Relaxed point defects in BaO (Fm-3m)

Each is one defect in a periodic cell, named by the atoms that it adds and removes. Nearby atoms may have rearranged, and its site needn't be the most stable one. Unless it was free, the lattice is the bulk crystal's, which may come from another functional.

One O vacancy (Ba27O26, charge +2), relaxed in r2SCAN:
53
Lattice="-8.3159 0 8.3159 0 8.3159 8.3159 -8.3159 8.3159 0" pbc="T T T"
O -2.742 2.772 2.76
Ba -0.175 2.771 2.769
O -5.543 5.576 2.768
Ba -5.544 8.144 2.768
O -8.271 8.357 2.765
Ba -11.084 5.546 5.542
O -8.297 5.528 5.52
O -2.788 5.529 5.516
O -11.104 8.333 5.517
Ba -8.319 8.311 5.542
O -5.543 8.361 5.495
O -8.271 11.088 5.493
O -5.545 2.773 5.571
Ba -5.542 5.564 5.558
Ba -11.068 11.089 5.56
Ba -5.545 11.088 5.715
Ba -5.541 2.772 8.138
O -11.102 5.525 8.324
Ba -8.317 5.545 8.308
Ba -2.768 5.549 8.307
Ba -11.085 8.312 8.307
O -8.296 8.33 8.326
Ba -5.543 8.296 8.293
O -2.786 8.33 8.323
O -11.128 11.085 8.348
Ba -8.335 11.087 8.292
O -5.539 11.085 8.281
O -8.296 13.84 8.326
O -8.269 2.769 8.352
O -5.541 5.498 8.357
O -13.857 8.358 8.357
O -8.267 5.496 11.082
Ba -11.069 5.564 11.082
Ba -5.543 5.716 11.084
Ba -8.335 8.295 11.082
O -5.544 8.284 11.083
O -11.135 8.362 11.078
Ba -10.913 11.089 11.081
O -8.346 11.086 11.082
Ba -5.543 11.088 11.084
O -11.131 13.816 11.079
Ba -8.334 13.879 11.082
Ba -11.069 16.612 11.083
O -8.297 8.332 13.835
O -11.132 11.089 13.805
O -13.859 13.818 13.812
Ba -8.318 5.548 13.859
Ba -11.085 8.315 13.858
Ba -8.335 11.088 13.875
Ba -13.858 16.612 13.874
Ba -8.318 8.313 16.624
Ba -11.069 11.088 16.609
Ba -13.858 13.879 16.609

One O vacancy (Ba27O26, charge +1, atomic moments summing to 0.3 μB), relaxed in r2SCAN:
53
Lattice="-8.3159 0 8.3159 0 8.3159 8.3159 -8.3159 8.3159 0" pbc="T T T"
O -2.759 2.771 2.769
Ba -0.113 2.772 2.763
O -5.543 5.555 2.767
Ba -5.543 8.202 2.767
O -8.296 8.333 2.764
Ba -11.083 5.548 5.542
O -8.305 5.535 5.528
O -2.779 5.536 5.529
O -11.093 8.323 5.53
Ba -8.316 8.316 5.539
O -5.541 8.333 5.52
Ba -2.767 8.31 5.543
Ba -11.077 11.087 5.549
O -8.295 11.088 5.518
O -5.539 2.772 5.551
Ba -5.542 5.553 5.55
Ba -5.539 11.087 5.652
Ba -5.547 2.772 8.197
O -8.299 2.772 8.324
O -11.096 5.534 8.319
Ba -8.319 5.549 8.306
O -5.544 5.526 8.329
Ba -2.771 5.543 8.31
O -13.859 8.333 8.329
Ba -11.087 8.316 8.31
O -8.306 8.323 8.317
Ba -5.544 8.306 8.3
O -2.78 8.324 8.319
Ba -0.002 8.311 8.307
O -11.106 11.087 8.327
Ba -8.325 11.087 8.3
O -5.546 11.087 8.298
O -8.307 13.852 8.316
O -8.296 5.525 11.08
Ba -11.076 5.553 11.083
Ba -5.543 5.657 11.083
O -11.106 8.333 11.082
Ba -8.326 8.306 11.082
O -5.542 8.304 11.083
Ba -10.973 11.087 11.086
O -8.327 11.087 11.076
Ba -5.543 11.088 11.082
O -11.106 13.841 11.082
Ba -8.326 13.869 11.082
Ba -11.076 16.622 11.083
O -8.304 8.324 13.843
O -11.102 11.087 13.837
O -13.858 13.842 13.836
Ba -8.315 5.542 13.855
Ba -8.324 11.087 13.863
Ba -13.858 16.622 13.866
Ba -11.078 11.088 16.617
Ba -13.859 13.869 16.616

One Ba vacancy (Ba26O27, charge -2), relaxed in r2SCAN:
53
Lattice="-8.3159 0 8.3159 0 8.3159 8.3159 -8.3159 8.3159 0" pbc="T T T"
Ba -0.002 2.702 2.701
Ba -5.614 8.314 2.704
O -2.779 2.773 2.775
O -5.539 5.538 2.782
O -8.315 8.311 3.019
O -5.545 2.774 5.542
O -8.318 5.526 5.523
O -2.779 5.542 5.539
O -11.108 8.314 5.524
O -5.526 8.314 5.528
O -8.32 11.103 5.521
Ba -11.084 5.546 5.553
Ba -5.554 5.545 5.552
Ba -0.004 5.609 5.614
Ba -8.319 8.315 5.577
Ba -2.711 8.314 5.611
Ba -11.085 11.081 5.551
Ba -5.554 11.081 5.553
Ba -5.614 2.702 8.316
O -8.316 3.01 8.311
O -11.108 5.524 8.315
O -5.524 5.524 8.32
Ba -8.319 5.57 8.316
O -13.617 8.315 8.32
Ba -11.059 8.315 8.315
O -8.316 8.313 8.316
Ba -5.577 8.314 8.315
O -3.018 8.311 8.314
Ba -2.707 11.019 8.316
O -11.111 11.103 8.315
Ba -8.32 11.057 8.315
O -5.527 11.101 8.319
O -8.319 13.615 8.318
Ba -11.021 13.924 8.316
Ba -5.619 13.928 8.316
Ba -2.706 8.314 11.019
Ba -8.319 13.925 11.018
Ba -11.085 5.546 11.08
O -8.314 5.524 11.11
Ba -5.553 5.546 11.079
O -11.106 8.315 11.106
Ba -8.32 8.314 11.055
O -5.524 8.312 11.114
O -13.855 11.089 11.097
Ba -11.085 11.081 11.082
O -8.319 11.102 11.106
Ba -5.555 11.081 11.079
O -11.093 13.852 11.094
O -8.317 8.317 13.614
Ba -5.611 8.313 13.925
Ba -8.319 11.019 13.929
O -11.096 11.09 13.851
O -13.856 13.855 13.857

One interstitial O atom (Ba27O28, charge -1, atomic moments summing to 0.9 μB), loosely relaxed in r2SCAN:
55
Lattice="-8.3159 0 8.3159 0 8.3159 8.3159 -8.3159 8.3159 0" pbc="T T T"
Ba -5.53 5.524 0.051
Ba -5.518 2.756 2.762
O -2.765 2.76 2.77
Ba -8.284 5.533 2.765
O -5.491 5.491 2.766
Ba -2.76 5.515 2.763
O -8.318 8.318 2.786
Ba -5.538 8.285 2.765
Ba -5.529 0.032 5.53
Ba -8.287 2.758 5.538
O -5.491 2.752 5.494
O -8.257 5.535 5.54
Ba -5.526 5.52 5.529
O -2.758 5.492 5.495
Ba -0.043 5.524 5.531
O -5.533 8.26 5.536
Ba -2.761 8.285 5.539
Ba -11.076 11.073 5.519
Ba -10.998 5.621 5.633
O -11.066 8.325 5.554
Ba -8.312 8.311 5.553
Ba -5.623 11.007 5.623
O -8.325 11.068 5.557
O -8.321 2.783 8.321
Ba -5.538 2.758 8.286
Ba -8.316 5.55 8.309
O -5.538 5.536 8.257
Ba -2.762 5.534 8.284
O -11.07 5.553 8.332
O -13.864 8.278 8.279
O -8.319 8.318 8.323
Ba -5.552 8.314 8.308
O -2.785 8.319 8.32
O -11.085 11.083 8.318
O -5.555 11.068 8.326
O -8.279 13.864 8.282
Ba -11.113 8.367 8.367
Ba -8.368 11.111 8.366
O -13.976 10.864 10.868
O -10.856 13.969 10.861
Ba -5.637 5.626 10.986
O -8.329 5.553 11.071
O -11.083 8.317 11.084
O -5.552 8.324 11.068
Ba -8.372 8.369 11.113
Ba -16.608 11.069 11.074
O -8.316 11.083 11.086
Ba -11.075 16.598 11.076
Ba -11.23 11.231 11.225
O -12.736 12.751 12.72
O -8.276 8.28 13.865
O -10.873 10.873 13.979
O -14.006 13.994 14.023
Ba -11.073 11.069 16.615
Ba -16.623 16.619 16.624

O in place of one Ba atom (Ba26O28, charge -2), loosely relaxed in r2SCAN:
54
Lattice="-8.3159 0 8.3159 0 8.3159 8.3159 -8.3159 8.3159 0" pbc="T T T"
Ba -5.622 8.27 2.684
Ba -8.314 10.963 2.697
O -2.766 2.733 2.764
O -5.536 5.491 2.775
Ba -2.76 5.518 2.757
O -8.315 8.239 3.048
O -5.546 2.735 5.542
O -8.316 5.496 5.538
Ba -5.55 5.518 5.547
O -2.778 5.493 5.535
O -11.11 8.282 5.522
O -5.528 8.282 5.524
Ba -11.086 11.042 5.538
Ba -5.539 11.042 5.535
O -8.315 11.058 5.494
Ba -8.312 8.292 5.567
Ba -2.687 8.271 5.619
Ba -8.315 13.885 5.595
O -8.293 1.769 8.292
O -8.316 3.256 8.313
O -11.088 5.492 8.311
O -5.539 5.495 8.313
Ba -8.316 5.701 8.313
O -13.576 8.241 8.314
O -3.045 8.238 8.313
Ba -11.058 8.295 8.312
O -8.314 8.31 8.315
Ba -5.569 8.294 8.309
Ba -13.926 10.973 8.312
Ba -8.315 11.028 8.31
Ba -2.701 10.963 8.31
O -11.127 11.056 8.309
O -5.496 11.058 8.311
O -8.314 13.57 8.312
Ba -11.024 13.884 8.311
Ba -5.599 13.885 8.313
Ba -8.314 13.884 11.021
Ba -11.009 16.586 11.005
O -8.313 5.491 11.086
Ba -5.553 5.52 11.074
O -11.103 8.283 11.101
Ba -8.314 8.296 11.057
O -5.524 8.281 11.105
O -13.857 11.048 11.082
Ba -11.085 11.044 11.081
Ba -5.541 11.042 11.082
O -8.311 11.056 11.125
O -11.091 13.807 11.09
O -8.318 8.24 13.574
O -11.086 11.049 13.855
Ba -8.315 10.971 13.924
O -13.856 13.807 13.852
Ba -11.077 13.835 13.866
Ba -13.943 16.587 13.939

O in place of one Ba atom (Ba26O28, charge -4), relaxed in r2SCAN:
54
Lattice="-8.3159 0 8.3159 0 8.3159 8.3159 -8.3159 8.3159 0" pbc="T T T"
O -2.715 2.87 2.777
O -5.503 5.563 2.782
O -8.218 8.399 2.986
Ba -11.025 5.636 5.402
Ba -5.543 0.008 5.538
Ba -8.284 2.782 5.523
O -5.512 2.783 5.542
Ba -5.594 5.538 5.457
O -8.312 5.553 5.546
Ba -8.353 8.292 5.51
O -5.607 8.29 5.548
Ba -11.07 11.011 5.46
O -8.304 11.076 5.53
O -2.826 5.485 5.568
O -11.091 8.323 5.555
Ba -5.49 11.054 5.678
Ba -8.388 14.079 6.026
Ba -2.492 8.252 6.169
Ba -10.964 3.019 8.305
O -8.284 2.995 8.321
O -5.615 5.549 8.317
Ba -13.752 5.614 8.315
Ba -8.307 5.585 8.312
O -11.032 5.662 8.333
O -1.461 7.08 8.277
Ba -5.728 8.247 8.307
O -13.656 8.341 8.315
Ba -11.066 8.325 8.313
O -8.375 8.26 8.33
O -3.47 9.06 8.332
Ba -14.027 10.914 8.316
Ba -8.303 10.936 8.316
O -11.049 10.976 8.31
O -5.594 11.198 8.308
O -7.856 13.323 8.334
Ba -11.329 13.546 8.324
Ba -2.465 8.239 10.453
Ba -8.36 14.04 10.655
Ba -5.466 11.035 10.938
O -8.312 5.556 11.084
Ba -13.861 8.323 11.084
O -11.094 8.326 11.072
Ba -8.358 8.294 11.12
O -5.611 8.288 11.088
Ba -16.607 11.105 11.108
O -13.828 11.1 11.084
O -8.307 11.089 11.108
O -11.135 13.804 11.066
Ba -11.02 5.635 11.222
Ba -11.077 11.006 11.172
Ba -13.924 13.863 11.173
O -8.22 8.406 13.649
O -11.033 11.185 13.852
O -13.807 13.88 13.855

O in place of one Ba atom (Ba26O28, charge -3, atomic moments summing to 0.9 μB), loosely relaxed in r2SCAN:
54
Lattice="-8.3159 0 8.3159 0 8.3159 8.3159 -8.3159 8.3159 0" pbc="T T T"
O -2.76 2.796 2.779
O -5.539 5.557 2.777
O -8.238 8.394 3.042
O -5.522 2.798 5.539
O -2.813 5.506 5.54
Ba -11.047 5.595 5.477
O -8.323 5.555 5.528
Ba -5.585 5.568 5.497
O -11.082 8.313 5.532
O -5.541 8.322 5.54
Ba -11.07 11.036 5.496
O -8.312 11.126 5.533
Ba -5.556 0.016 5.557
Ba -8.302 2.756 5.567
Ba -8.331 8.308 5.558
Ba -5.539 11.084 5.595
Ba -8.354 14.04 5.834
Ba -2.568 8.28 5.859
Ba -5.685 2.63 8.316
Ba -11.016 2.809 8.315
O -8.301 3.03 8.317
O -5.583 5.543 8.317
Ba -13.842 5.621 8.315
O -11.087 5.555 8.318
Ba -8.323 5.584 8.314
O -1.177 7.254 8.298
O -13.619 8.333 8.318
Ba -11.064 8.315 8.315
O -8.36 8.285 8.323
Ba -5.662 8.304 8.312
O -3.229 8.595 8.319
Ba -8.328 10.984 8.316
O -11.087 11.053 8.316
O -5.527 11.122 8.317
O -8.071 13.43 8.316
Ba -11.226 13.721 8.319
Ba -2.572 8.282 10.777
Ba -8.349 14.035 10.801
Ba -5.536 11.081 11.034
O -8.324 5.555 11.108
Ba -5.59 5.571 11.133
Ba -13.877 8.331 11.07
O -11.084 8.314 11.099
Ba -8.335 8.309 11.074
O -5.537 8.322 11.095
Ba -11.073 11.035 11.138
Ba -16.619 11.073 11.065
O -13.839 11.113 11.095
O -8.313 11.13 11.101
O -11.129 13.823 11.093
Ba -11.05 5.597 11.152
O -8.229 8.397 13.592
O -11.075 11.109 13.854
O -13.851 13.872 13.856

Ba in place of one O atom (Ba28O26, charge +2), loosely relaxed in r2SCAN:
54
Lattice="-8.3159 0 8.3159 0 8.3159 8.3159 -8.3159 8.3159 0" pbc="T T T"
O -2.803 2.762 2.743
O -5.546 5.508 2.746
Ba -0.303 2.759 2.832
Ba -5.557 8.011 2.825
O -8.376 8.253 2.872
O -5.58 2.762 5.107
Ba -2.717 2.763 5.465
Ba -5.551 5.589 5.452
O -5.551 8.324 5.524
O -8.323 11.078 5.543
O -8.252 5.466 5.648
O -2.846 5.47 5.638
Ba -11.066 5.56 5.572
Ba -0.042 5.575 5.58
Ba -8.362 8.267 5.581
Ba -2.749 8.283 5.571
O -11.161 8.371 5.641
Ba -5.552 11.077 5.698
Ba -5.546 2.779 7.48
O -5.551 11.086 8.148
Ba -5.552 8.271 8.276
Ba -8.347 11.077 8.283
O -11.141 5.494 8.357
Ba -8.28 5.483 8.399
Ba -16.591 8.362 8.401
Ba -11.144 8.351 8.396
O -8.28 8.353 8.366
O -2.822 8.351 8.357
Ba -11.135 13.814 8.393
O -8.276 13.806 8.366
O -8.053 2.763 8.51
O -5.55 5.281 8.481
O -13.868 8.611 8.51
O -11.369 11.081 8.464
Ba -13.884 11.063 10.433
Ba -5.539 11.072 10.915
Ba -11.078 5.553 11.08
Ba -5.552 5.813 11.137
Ba -8.339 8.28 11.079
O -5.548 8.321 11.069
Ba -10.812 11.078 11.122
O -8.313 11.074 11.083
Ba -8.34 13.869 11.08
Ba -11.08 16.599 11.079
O -8.375 5.578 11.188
O -11.038 8.255 11.172
O -11.041 13.893 11.173
Ba -5.552 8.255 13.773
O -11.131 11.078 13.835
Ba -8.371 11.076 13.756
O -13.868 13.837 13.844
O -8.253 8.37 13.965
Ba -11.06 11.079 16.589
Ba -13.867 13.875 16.593

Ba in place of one O atom (Ba28O26, charge +4), loosely relaxed in r2SCAN:
54
Lattice="-8.3159 0 8.3159 0 8.3159 8.3159 -8.3159 8.3159 0" pbc="T T T"
O -3.04 2.719 2.699
O -5.598 5.297 2.715
O -7.866 8.783 2.835
Ba -0.663 2.97 2.967
Ba -5.345 7.683 2.964
O -5.626 2.717 5.265
O -2.824 5.503 5.5
O -8.263 5.551 5.549
Ba -8.286 8.341 5.54
O -5.505 8.308 5.535
O -11.092 8.369 5.54
O -8.345 11.133 5.537
Ba -11.07 5.553 5.554
Ba -5.554 5.565 5.554
Ba -11.048 11.074 5.572
Ba -5.553 11.08 5.669
Ba -5.333 2.976 7.638
O -5.489 11.138 8.145
Ba -8.289 5.54 8.337
O -5.498 5.528 8.325
Ba -11.083 8.339 8.338
Ba -5.539 8.28 8.28
O -11.085 11.131 8.29
Ba -8.338 11.092 8.285
Ba -2.821 11.093 8.272
Ba -5.534 13.808 8.276
Ba -11.028 13.919 8.33
O -11.079 5.549 8.373
Ba -16.583 8.367 8.358
O -8.246 8.38 8.379
O -2.679 8.384 8.382
O -8.238 13.939 8.389
O -7.888 2.826 8.729
O -13.788 8.781 8.75
Ba -14.517 10.467 10.416
Ba -5.62 11.011 11.003
O -8.302 5.527 11.132
Ba -11.068 5.563 11.073
Ba -5.536 5.683 11.091
O -5.494 8.167 11.132
O -11.09 8.311 11.126
Ba -8.343 8.281 11.086
Ba -2.82 8.284 11.091
Ba -10.951 11.083 11.075
O -8.475 11.135 11.135
O -11.107 13.841 11.089
Ba -8.351 13.804 11.091
Ba -5.536 8.285 13.811
O -11.136 11.091 13.816
Ba -8.353 11.092 13.805
O -13.86 13.839 13.838
Ba -11.029 8.335 13.912
O -8.251 8.382 13.946
Ba -16.61 13.919 13.912

Ba in place of one O atom (Ba28O26, charge -2), loosely relaxed in r2SCAN:
54
Lattice="-8.3159 0 8.3159 0 8.3159 8.3159 -8.3159 8.3159 0" pbc="T T T"
O -2.821 2.776 2.754
Ba -0.224 2.774 2.784
O -5.54 5.489 2.769
Ba -8.319 5.556 2.766
Ba -5.544 8.083 2.764
O -8.388 8.25 2.766
Ba -8.323 2.773 5.55
O -5.555 2.776 5.496
O -8.313 5.548 5.536
O -2.774 5.541 5.535
Ba -5.542 5.556 5.545
O -11.093 8.326 5.534
Ba -8.295 8.338 5.518
Ba -11.078 11.091 5.547
O -5.542 8.248 5.616
O -8.394 11.091 5.617
Ba -5.559 11.093 5.762
Ba -5.529 2.772 8.097
O -8.398 2.775 8.228
O -5.543 5.616 8.236
O -13.857 8.248 8.235
O -11.009 11.089 8.233
Ba -11.077 2.775 8.301
O -11.088 5.55 8.315
Ba -8.288 5.521 8.338
Ba -13.859 5.556 8.305
Ba -16.604 8.343 8.337
Ba -11.107 8.337 8.332
O -8.311 8.324 8.317
Ba -5.544 8.308 8.306
O -2.772 8.316 8.316
Ba -8.322 11.091 8.302
Ba -11.107 13.842 8.333
O -8.309 13.857 8.316
O -5.529 11.088 8.361
Ba -11.08 5.556 11.085
O -8.388 5.615 11.083
Ba -5.543 5.778 11.086
O -11.012 8.251 11.083
Ba -8.318 8.309 11.083
O -5.543 8.372 11.082
Ba -13.846 11.093 11.08
Ba -10.868 11.091 11.066
O -8.272 11.088 11.096
Ba -5.547 11.089 11.086
O -11.014 13.93 11.084
Ba -11.081 16.625 11.086
Ba -11.112 8.343 13.829
Ba -16.609 13.843 13.833
Ba -11.113 13.839 13.83
O -8.312 8.314 13.853
O -11.002 11.091 13.937
O -13.859 13.934 13.931
Ba -13.859 16.625 13.86

Ba in place of one O atom (Ba28O26, charge +3, atomic moments summing to 0.5 μB), loosely relaxed in r2SCAN:
54
Lattice="-8.3159 0 8.3159 0 8.3159 8.3159 -8.3159 8.3159 0" pbc="T T T"
O -5.549 5.47 2.746
O -2.804 2.764 2.759
Ba -0.338 2.763 2.866
Ba -5.549 7.921 2.869
O -8.304 8.312 2.87
O -5.586 2.751 5.049
Ba -2.724 2.762 5.47
Ba -5.552 5.599 5.465
O -5.555 8.322 5.533
O -8.247 5.458 5.636
O -2.856 5.465 5.629
Ba -11.066 5.565 5.584
Ba -0.041 5.577 5.591
Ba -8.37 8.268 5.595
Ba -2.739 8.28 5.586
O -11.168 8.378 5.631
O -8.335 11.078 5.556
Ba -5.556 11.075 5.651
Ba -5.541 2.843 7.388
O -5.55 11.095 8.106
Ba -5.548 8.252 8.268
Ba -8.347 11.078 8.276
O -11.143 5.5 8.376
Ba -8.29 5.491 8.382
Ba -16.582 8.372 8.389
Ba -11.151 8.361 8.386
O -8.288 8.354 8.384
O -2.814 8.36 8.379
Ba -11.126 13.819 8.378
O -8.27 13.817 8.381
O -5.551 5.293 8.465
O -11.452 11.089 8.532
O -7.945 2.772 8.583
O -13.867 8.739 8.618
Ba -13.894 10.965 10.288
Ba -5.539 11.058 10.88
Ba -11.061 5.556 11.078
Ba -5.549 5.793 11.144
Ba -8.349 8.266 11.077
O -5.55 8.28 11.081
Ba -10.782 11.081 11.146
O -8.313 11.076 11.082
Ba -8.355 13.873 11.077
Ba -11.068 16.584 11.078
O -8.326 5.53 11.184
O -11.112 8.316 11.176
O -11.089 13.846 11.174
Ba -5.552 8.265 13.772
Ba -8.369 11.078 13.754
O -13.869 13.848 13.849
O -11.125 11.08 13.854
O -8.253 8.379 13.956
Ba -11.06 11.08 16.58
Ba -13.863 13.864 16.581

Ba in place of one O atom (Ba28O26, charge +1, atomic moments summing to 1.6 μB), loosely relaxed in r2SCAN:
54
Lattice="-8.3159 0 8.3159 0 8.3159 8.3159 -8.3159 8.3159 0" pbc="T T T"
O -2.822 2.764 2.753
Ba -0.322 2.763 2.777
O -5.551 5.487 2.764
Ba -5.552 7.988 2.761
O -8.334 8.298 2.765
O -5.562 2.764 5.49
O -8.309 5.521 5.52
O -2.798 5.517 5.515
Ba -0.005 5.529 5.531
O -11.115 8.324 5.515
Ba -8.321 8.311 5.53
O -5.555 8.299 5.544
Ba -2.789 8.311 5.526
Ba -11.084 11.079 5.549
Ba -5.551 5.551 5.55
O -8.35 11.078 5.56
Ba -5.567 11.081 5.851
Ba -5.538 2.762 7.988
O -8.328 2.761 8.305
O -11.112 5.52 8.324
Ba -8.317 5.528 8.313
O -5.552 5.543 8.299
Ba -2.786 5.53 8.308
O -13.868 8.296 8.295
Ba -11.102 8.309 8.309
O -8.308 8.323 8.325
Ba -5.554 8.289 8.29
O -2.796 8.32 8.322
Ba -0.002 8.31 8.313
O -11.071 11.077 8.284
Ba -8.336 11.077 8.292
O -5.541 11.077 8.349
O -8.306 13.831 8.327
O -8.335 5.544 11.081
Ba -11.083 5.553 11.078
Ba -5.551 5.848 11.081
O -11.086 8.299 11.077
Ba -8.338 8.29 11.078
O -5.554 8.348 11.077
Ba -13.879 11.09 11.081
Ba -10.775 11.08 11.068
O -8.277 11.078 11.088
Ba -5.551 11.075 11.078
O -11.085 13.86 11.077
Ba -8.337 13.867 11.079
Ba -11.082 16.606 11.077
O -8.311 8.318 13.836
Ba -11.103 13.845 13.844
O -11.093 11.078 13.855
Ba -8.345 11.078 13.871
O -13.87 13.863 13.864
Ba -13.869 16.607 13.865
Ba -11.074 11.078 16.6
Ba -13.868 13.868 16.607

Ba in place of one O atom (Ba28O26, charge -1, atomic moments summing to 0.5 μB), loosely relaxed in r2SCAN:
54
Lattice="-8.3159 0 8.3159 0 8.3159 8.3159 -8.3159 8.3159 0" pbc="T T T"
O -2.803 2.776 2.759
Ba -0.26 2.772 2.774
O -5.541 5.492 2.769
Ba -8.316 5.568 2.768
Ba -5.544 8.075 2.766
O -8.384 8.26 2.767
O -5.552 2.776 5.503
O -8.314 5.531 5.538
O -2.769 5.526 5.54
Ba -5.543 5.568 5.542
O -11.087 8.34 5.538
Ba -8.294 8.323 5.519
Ba -8.327 2.774 5.554
O -5.542 8.258 5.612
Ba -11.077 11.09 5.552
O -8.352 11.091 5.574
Ba -5.549 11.092 5.803
Ba -5.536 2.773 8.047
O -5.543 5.607 8.24
O -13.859 8.258 8.24
O -8.344 2.775 8.284
O -11.086 5.531 8.313
Ba -8.291 5.537 8.335
Ba -2.791 5.542 8.332
Ba -13.857 5.568 8.31
Ba -16.608 8.326 8.334
Ba -11.107 8.322 8.332
O -8.316 8.339 8.311
Ba -5.542 8.297 8.309
O -2.771 8.334 8.313
O -11.05 11.09 8.277
Ba -8.325 11.09 8.299
O -5.533 11.089 8.346
O -8.314 13.841 8.312
Ba -11.085 5.569 11.082
O -8.383 5.603 11.083
Ba -5.54 5.78 11.086
O -11.017 8.262 11.084
Ba -8.317 8.297 11.084
O -5.544 8.363 11.082
Ba -13.866 11.108 11.087
Ba -10.821 11.092 11.077
O -8.279 11.089 11.092
Ba -5.541 11.086 11.083
O -11.017 13.92 11.084
Ba -11.085 16.612 11.082
Ba -8.295 5.542 13.836
Ba -11.11 8.327 13.832
Ba -11.109 13.854 13.833
O -8.314 8.334 13.854
O -11.057 11.09 13.883
O -13.858 13.923 13.927
Ba -13.859 16.614 13.858
Ba -11.074 11.091 16.612
